Relaxed structures from a DFT study of the aqueous cleavage of the Si-Br bond of Si(SiH3)3-Br (a cluster model of silicon after a halogen's etch) by HO2⁻ (keeping its O-O bond); 3 further explicit waters

They can include metastable forms and fragments. Learned potentials proposed many of the starting structures.

The reactants' complex (1 Br, 16 H, 5 O and 4 Si atoms, charge -1, singlet), relaxed in B3LYP-D4 in a continuum of water:
26
pbc="F F F"
Si 1.182 1.059 -1.106
Si 0.254 1.676 0.956
Si -1.914 0.867 1.329
Si 0.345 4.002 1.27
Br 1.618 0.887 2.65
O 0.133 -1.341 0.335
O 0.218 -2.092 1.589
O -1.936 -2.32 -0.878
O 1.847 -2.699 -1.064
O -0.221 -3.343 -2.838
H 2.454 0.323 -0.912
H 1.491 2.299 -1.877
H 0.229 0.257 -1.91
H -1.921 -0.293 2.25
H -2.732 1.949 1.949
H -2.547 0.514 0.034
H 1.737 4.499 1.112
H -0.141 4.368 2.627
H -0.517 4.674 0.259
H 0.635 -1.445 2.185
H -2.49 -1.57 -1.14
H -1.151 -1.905 -0.371
H 2.545 -2.099 -1.362
H 1.209 -2.121 -0.514
H 0.598 -3.149 -2.328
H -0.926 -2.997 -2.243

The products' complex (1 Br, 16 H, 5 O and 4 Si atoms, charge -1, singlet), relaxed in B3LYP-D4 in a continuum of water:
26
pbc="F F F"
Si -1.205 -0.84 -3.334
Si -0.719 -0.685 -1.038
Si 0.814 -2.355 -0.406
Si -2.661 -0.774 0.286
Br 2.416 4.097 1.778
O -0.126 0.879 -0.681
O 1.183 1.066 -1.291
O 2.659 0.915 0.892
O -0.424 2.352 1.701
O 0.793 0.128 2.812
H 0.036 -0.78 -4.15
H -1.883 -2.138 -3.594
H -2.106 0.267 -3.748
H 1.082 -2.319 1.055
H 0.206 -3.669 -0.749
H 2.098 -2.219 -1.139
H -3.584 0.341 -0.047
H -2.302 -0.698 1.726
H -3.344 -2.067 0.022
H 1.783 1.011 -0.479
H 2.063 0.507 1.565
H 2.706 1.86 1.169
H -0.362 1.935 0.816
H 0.36 2.945 1.742
H 0.271 -0.655 2.581
H 0.246 0.895 2.514

An intermediate (1 Br, 16 H, 5 O and 4 Si atoms, charge -1, singlet), relaxed in B3LYP-D4 in a continuum of water:
26
pbc="F F F"
Si 1.7 1.135 2.21
Si 0.012 1.07 0.59
Si -2.122 1.808 1.21
Si 0.658 1.511 -1.621
Br 0.475 3.963 0.768
O -0.23 -0.682 0.351
O -0.699 -1.303 1.581
O -2.032 -1.608 -1.553
O 1.839 -2.252 -0.695
O -0.018 -3.333 -2.549
H 1.28 1.865 3.433
H 2.942 1.751 1.678
H 2.052 -0.256 2.629
H -3.062 0.65 1.295
H -2.121 2.469 2.54
H -2.684 2.744 0.204
H -0.274 2.468 -2.269
H 0.64 0.26 -2.435
H 2.039 2.053 -1.677
H 0.07 -1.843 1.844
H -2.207 -0.87 -2.156
H -1.433 -1.233 -0.868
H 2.109 -2.871 0
H 1.146 -1.693 -0.277
H 0.697 -3.037 -1.944
H -0.777 -2.768 -2.288

An intermediate (1 Br, 16 H, 5 O and 4 Si atoms, charge -1, singlet), relaxed in B3LYP-D4 in a continuum of water:
26
pbc="F F F"
Si 1.742 -1.424 -1.794
Si 1.198 0.239 -0.245
Si 0.341 2.293 -0.964
Si 2.343 0.2 1.801
Br 3.602 1.361 -1.173
O -0.363 -0.545 0.393
O -1.366 -0.626 -0.674
O -1.998 -3.192 -0.623
O -1.633 0.639 2.245
O -3.427 0.786 0.228
H 3.098 -1.964 -1.52
H 0.792 -2.57 -1.731
H 1.711 -0.885 -3.178
H -1.102 2.442 -0.627
H 0.478 2.44 -2.436
H 1.059 3.415 -0.306
H 1.489 -0.376 2.881
H 3.564 -0.64 1.703
H 2.727 1.572 2.22
H -2.67 0.274 -0.194
H -1.243 -3.642 -1.03
H -1.75 -2.218 -0.648
H -1.911 0.051 2.965
H -0.837 -0.093 1.199
H -2.444 0.802 1.696
H -3.399 1.662 -0.187

A reactant or product on its own (10 H, 2 O and 4 Si atoms, singlet), relaxed in B3LYP-D4 in a continuum of water:
16
pbc="F F F"
O -2.204 0.109 -1.577
O -0.758 0.049 -1.765
Si 0.01 0.047 -0.232
Si -0.618 -1.866 0.989
Si 2.278 -0.025 -0.849
Si -0.502 2.027 0.932
H -2.487 -0.742 -1.959
H -2.037 -1.791 1.422
H -0.429 -3.087 0.161
H 0.245 -1.96 2.195
H 2.637 1.16 -1.67
H 2.573 -1.261 -1.619
H 3.089 -0.021 0.395
H -1.932 2.066 1.33
H 0.337 2.083 2.159
H -0.202 3.213 0.087
